Relaxed structures: Cs2FBr

In Cs2FBr, every Br atom was replaced by Cl or I. Each began in the structure of Cs2FBr, and the atoms and the lattice relaxed within its symmetry.

Cs2FBr (P4/mbm), unstable to distortion according to a learned potential, relaxed in LDA (GPAW):
{"group": "P4/mbm", "cell": {"a": 8.013, "c": 3.923}, "sites": [["Br", "2a", 0, 0, 0], ["Cs", "4h", 0.1755, 0.3245, 0.5], ["F", "2d", 0, 0.5, 0]]}

Cs2FBr (P4/mbm), unstable to distortion according to a learned potential, relaxed in rSCAN (GPAW):
{"group": "P4/mbm", "cell": {"a": 8.362, "c": 4.073}, "sites": [["Br", "2a", 0, 0, 0], ["Cs", "4h", 0.1724, 0.3276, 0.5], ["F", "2d", 0, 0.5, 0]]}

Cs2FBr (P4/mbm), unstable to distortion according to a learned potential, relaxed in vdW-DF-C09 (SIESTA):
{"group": "P4/mbm", "cell": {"a": 8.072, "c": 3.971}, "sites": [["Br", "2a", 0, 0, 0], ["Cs", "4h", 0.1786, 0.3214, 0.5], ["F", "2d", 0, 0.5, 0]]}

Cs2FCl (P4/mbm), unstable to distortion according to a learned potential, relaxed in LDA (GPAW):
{"group": "P4/mbm", "cell": {"a": 7.715, "c": 3.823}, "sites": [["Cl", "2a", 0, 0, 0], ["Cs", "4h", 0.1879, 0.3121, 0.5], ["F", "2d", 0, 0.5, 0]]}

Cs2FCl (P4/mbm), unstable to distortion according to a learned potential, relaxed in rSCAN (GPAW):
{"group": "P4/mbm", "cell": {"a": 8.038, "c": 3.966}, "sites": [["Cl", "2a", 0, 0, 0], ["Cs", "4h", 0.1847, 0.3153, 0.5], ["F", "2d", 0, 0.5, 0]]}

Cs2FCl (P4/mbm), unstable to distortion according to a learned potential, relaxed in vdW-DF-C09 (SIESTA):
{"group": "P4/mbm", "cell": {"a": 7.795, "c": 3.869}, "sites": [["Cl", "2a", 0, 0, 0], ["Cs", "4h", 0.1905, 0.3095, 0.5], ["F", "2d", 0, 0.5, 0]]}

Cs2FI (P4/mbm), relaxed in LDA (GPAW):
{"group": "P4/mbm", "cell": {"a": 8.465, "c": 4.068}, "sites": [["Cs", "4h", 0.16, 0.34, 0.5], ["F", "2d", 0, 0.5, 0], ["I", "2a", 0, 0, 0]]}

Cs2FI (P4/mbm), relaxed in rSCAN (GPAW):
{"group": "P4/mbm", "cell": {"a": 8.858, "c": 4.233}, "sites": [["Cs", "4h", 0.1571, 0.3429, 0.5], ["F", "2d", 0, 0.5, 0], ["I", "2a", 0, 0, 0]]}

Cs2FI (P4/mbm), relaxed in vdW-DF-C09 (SIESTA):
{"group": "P4/mbm", "cell": {"a": 8.513, "c": 4.124}, "sites": [["Cs", "4h", 0.1623, 0.3377, 0.5], ["F", "2d", 0, 0.5, 0], ["I", "2a", 0, 0, 0]]}

Cs2FCl (P4/mbm), held on the lattice of Cs2FBr, relaxed in PBEsol (Quantum ESPRESSO):
{"group": "P4/mbm", "cell": {"a": 8.24, "c": 4.001}, "sites": [["Cl", "2a", 0, 0, 0], ["Cs", "4h", 0.1759, 0.3241, 0.5], ["F", "2d", 0, 0.5, 0]]}

Cs2FCl (P4/mbm), held on the lattice of Cs2FBr, relaxed in LDA (GPAW):
{"group": "P4/mbm", "cell": {"a": 8.013, "c": 3.922}, "sites": [["Cl", "2a", 0, 0, 0], ["Cs", "4h", 0.1796, 0.3204, 0.5], ["F", "2d", 0, 0.5, 0]]}

Cs2FCl (P4/mbm), held on the lattice of Cs2FBr, relaxed in rSCAN (GPAW):
{"group": "P4/mbm", "cell": {"a": 8.362, "c": 4.073}, "sites": [["Cl", "2a", 0, 0, 0], ["Cs", "4h", 0.1763, 0.3237, 0.5], ["F", "2d", 0, 0.5, 0]]}

Cs2FCl (P4/mbm), held on the lattice of Cs2FBr, relaxed in vdW-DF-C09 (SIESTA):
{"group": "P4/mbm", "cell": {"a": 8.072, "c": 3.971}, "sites": [["Cl", "2a", 0, 0, 0], ["Cs", "4h", 0.1834, 0.3166, 0.5], ["F", "2d", 0, 0.5, 0]]}
